Relaxed crystal structures

SrN (C2/m), relaxed in r2SCAN+rVV10:
{"group": "C2/m", "cell": {"a": 13.391, "b": 3.771, "c": 6.67, "beta": 93.99}, "sites": [["Sr", "4i", 0.1439, 0, 0.4117], ["Sr", "4i", 0.3475, 0, 0.1096], ["N", "4i", 0.2536, 0, 0.7517], ["N", "4i", 0.4786, 0, 0.4148]]}

KSr3N8 (P4/mmm), relaxed in r2SCAN+rVV10:
{"group": "P4/mmm", "cell": {"a": 3.836, "c": 12.704}, "sites": [["K", "1a", 0, 0, 0], ["Sr", "2h", 0.5, 0.5, 0.2532], ["Sr", "1b", 0, 0, 0.5], ["N", "2h", 0.5, 0.5, 0.0462], ["N", "2g", 0, 0, 0.2056], ["N", "2g", 0, 0, 0.3042], ["N", "2h", 0.5, 0.5, 0.4506]]}

Sr3N8 (P4/mmm), relaxed in r2SCAN+rVV10:
{"group": "P4/mmm", "cell": {"a": 3.761, "c": 12.79}, "sites": [["Sr", "2h", 0.5, 0.5, 0.257], ["Sr", "1b", 0, 0, 0.5], ["N", "2h", 0.5, 0.5, 0.043], ["N", "2g", 0, 0, 0.2054], ["N", "2g", 0, 0, 0.3035], ["N", "2h", 0.5, 0.5, 0.4508]]}

RbSr3N8 (P4/nmm), relaxed in r2SCAN+rVV10:
{"group": "P4/nmm", "origin": 2, "cell": {"a": 3.896, "c": 25.714}, "sites": [["Rb", "2c", 0.25, 0.25, 0.0653], ["Sr", "2c", 0.25, 0.25, 0.3174], ["Sr", "2c", 0.25, 0.25, 0.5611], ["Sr", "2c", 0.25, 0.25, 0.8046], ["N", "2c", 0.25, 0.25, 0.1719], ["N", "2c", 0.25, 0.25, 0.2205], ["N", "2c", 0.25, 0.25, 0.4149], ["N", "2c", 0.25, 0.25, 0.4638], ["N", "2c", 0.25, 0.25, 0.6589], ["N", "2c", 0.25, 0.25, 0.7078], ["N", "2c", 0.25, 0.25, 0.9058], ["N", "2c", 0.25, 0.25, 0.9512]]}

KSr3N8 (P4/nmm), relaxed in r2SCAN+rVV10:
{"group": "P4/nmm", "origin": 2, "cell": {"a": 3.842, "c": 25.43}, "sites": [["K", "2c", 0.25, 0.25, 0.0642], ["Sr", "2c", 0.25, 0.25, 0.3149], ["Sr", "2c", 0.25, 0.25, 0.5618], ["Sr", "2c", 0.25, 0.25, 0.8081], ["N", "2c", 0.25, 0.25, 0.1673], ["N", "2c", 0.25, 0.25, 0.2166], ["N", "2c", 0.25, 0.25, 0.4137], ["N", "2c", 0.25, 0.25, 0.4632], ["N", "2c", 0.25, 0.25, 0.6608], ["N", "2c", 0.25, 0.25, 0.7102], ["N", "2c", 0.25, 0.25, 0.9103], ["N", "2c", 0.25, 0.25, 0.9563]]}

KSr3N6 (P4/nmm), relaxed in r2SCAN+rVV10:
{"group": "P4/nmm", "origin": 2, "cell": {"a": 3.802, "c": 26.351}, "sites": [["K", "2c", 0.25, 0.25, 0.0759], ["Sr", "2c", 0.25, 0.25, 0.3207], ["Sr", "2c", 0.25, 0.25, 0.5594], ["Sr", "2c", 0.25, 0.25, 0.7944], ["N", "2c", 0.25, 0.25, 0.1762], ["N", "2c", 0.25, 0.25, 0.2246], ["N", "2c", 0.25, 0.25, 0.4161], ["N", "2c", 0.25, 0.25, 0.4639], ["N", "2c", 0.25, 0.25, 0.6548], ["N", "2c", 0.25, 0.25, 0.7025]]}

CsSr6N12 (I4/mmm), relaxed in r2SCAN+rVV10:
{"group": "I4/mmm", "cell": {"a": 3.788, "c": 45.84}, "sites": [["Cs", "2a", 0, 0, 0], ["Sr", "4e", 0, 0, 0.1469], ["Sr", "4e", 0, 0, 0.2841], ["Sr", "4e", 0, 0, 0.4193], ["N", "4e", 0, 0, 0.0637], ["N", "4e", 0, 0, 0.0915], ["N", "4e", 0, 0, 0.2018], ["N", "4e", 0, 0, 0.2292], ["N", "4e", 0, 0, 0.3389], ["N", "4e", 0, 0, 0.3664]]}

RbSr6N12 (I4/mmm), relaxed in r2SCAN+rVV10:
{"group": "I4/mmm", "cell": {"a": 3.793, "c": 45.356}, "sites": [["Rb", "2a", 0, 0, 0], ["Sr", "4e", 0, 0, 0.1459], ["Sr", "4e", 0, 0, 0.2845], ["Sr", "4e", 0, 0, 0.4212], ["N", "4e", 0, 0, 0.0619], ["N", "4e", 0, 0, 0.09], ["N", "4e", 0, 0, 0.2012], ["N", "4e", 0, 0, 0.229], ["N", "4e", 0, 0, 0.34], ["N", "4e", 0, 0, 0.3677]]}

CsSr4N8 (Fmmm), relaxed in r2SCAN+rVV10:
{"group": "Fmmm", "cell": {"a": 5.378, "b": 6.286, "c": 28.912}, "sites": [["Cs", "4a", 0, 0, 0], ["Sr", "8i", 0, 0, 0.2038], ["Sr", "8i", 0, 0, 0.3863], ["N", "16m", 0, 0.0995, 0.1096], ["N", "16m", 0, 0.1005, 0.2966]]}

CsSr5N10 (P4/mmm), relaxed in r2SCAN+rVV10:
{"group": "P4/mmm", "cell": {"a": 3.782, "c": 19.761}, "sites": [["Cs", "1a", 0, 0, 0], ["Sr", "2h", 0.5, 0.5, 0.1868], ["Sr", "2g", 0, 0, 0.3404], ["Sr", "1d", 0.5, 0.5, 0.5], ["N", "2g", 0, 0, 0.1474], ["N", "2g", 0, 0, 0.2119], ["N", "2h", 0.5, 0.5, 0.3094], ["N", "2h", 0.5, 0.5, 0.373], ["N", "2g", 0, 0, 0.4681]]}

CsSr5N10 (P4/mmm), relaxed in PBEsol:
{"group": "P4/mmm", "cell": {"a": 3.755, "c": 19.562}, "sites": [["Cs", "1a", 0, 0, 0], ["Sr", "2h", 0.5, 0.5, 0.1876], ["Sr", "2g", 0, 0, 0.3406], ["Sr", "1d", 0.5, 0.5, 0.5], ["N", "2g", 0, 0, 0.1485], ["N", "2g", 0, 0, 0.213], ["N", "2h", 0.5, 0.5, 0.3099], ["N", "2h", 0.5, 0.5, 0.3736], ["N", "2g", 0, 0, 0.4682]]}

CsSr5N10 (P4/nmm), relaxed in r2SCAN+rVV10:
{"group": "P4/nmm", "origin": 2, "cell": {"a": 3.804, "c": 40.301}, "sites": [["Cs", "2c", 0.25, 0.25, 0.0611], ["Sr", "2c", 0.25, 0.25, 0.2267], ["Sr", "2c", 0.25, 0.25, 0.383], ["Sr", "2c", 0.25, 0.25, 0.539], ["Sr", "2c", 0.25, 0.25, 0.6948], ["Sr", "2c", 0.25, 0.25, 0.8483], ["N", "2c", 0.25, 0.25, 0.1321], ["N", "2c", 0.25, 0.25, 0.1638], ["N", "2c", 0.25, 0.25, 0.2892], ["N", "2c", 0.25, 0.25, 0.3204], ["N", "2c", 0.25, 0.25, 0.4453], ["N", "2c", 0.25, 0.25, 0.4765], ["N", "2c", 0.25, 0.25, 0.6013], ["N", "2c", 0.25, 0.25, 0.6325], ["N", "2c", 0.25, 0.25, 0.757], ["N", "2c", 0.25, 0.25, 0.7882]]}

CsSr5N10 (Cmmm), relaxed in r2SCAN+rVV10:
{"group": "Cmmm", "cell": {"a": 5.373, "b": 6.285, "c": 17.135}, "sites": [["Cs", "2a", 0, 0, 0], ["Sr", "4l", 0, 0.5, 0.1917], ["Sr", "4k", 0, 0, 0.3435], ["Sr", "2c", 0.5, 0, 0.5], ["N", "8n", 0, 0.0996, 0.1844], ["N", "8n", 0, 0.3995, 0.343], ["N", "4j", 0, 0.1001, 0.5]]}

CsSr5N10 (Cmme), relaxed in r2SCAN+rVV10:
{"group": "Cmme", "cell": {"a": 5.392, "b": 6.292, "c": 35.216}, "sites": [["Cs", "4g", 0, 0.25, 0.0661], ["Sr", "4g", 0, 0.25, 0.2332], ["Sr", "4g", 0, 0.25, 0.3855], ["Sr", "4g", 0, 0.25, 0.5382], ["Sr", "4g", 0, 0.25, 0.6907], ["Sr", "4g", 0, 0.25, 0.8406], ["N", "8m", 0, 0.3496, 0.1553], ["N", "8m", 0, 0.35, 0.309], ["N", "8m", 0, 0.35, 0.4618], ["N", "8m", 0, 0.35, 0.6146], ["N", "8m", 0, 0.3504, 0.7673]]}
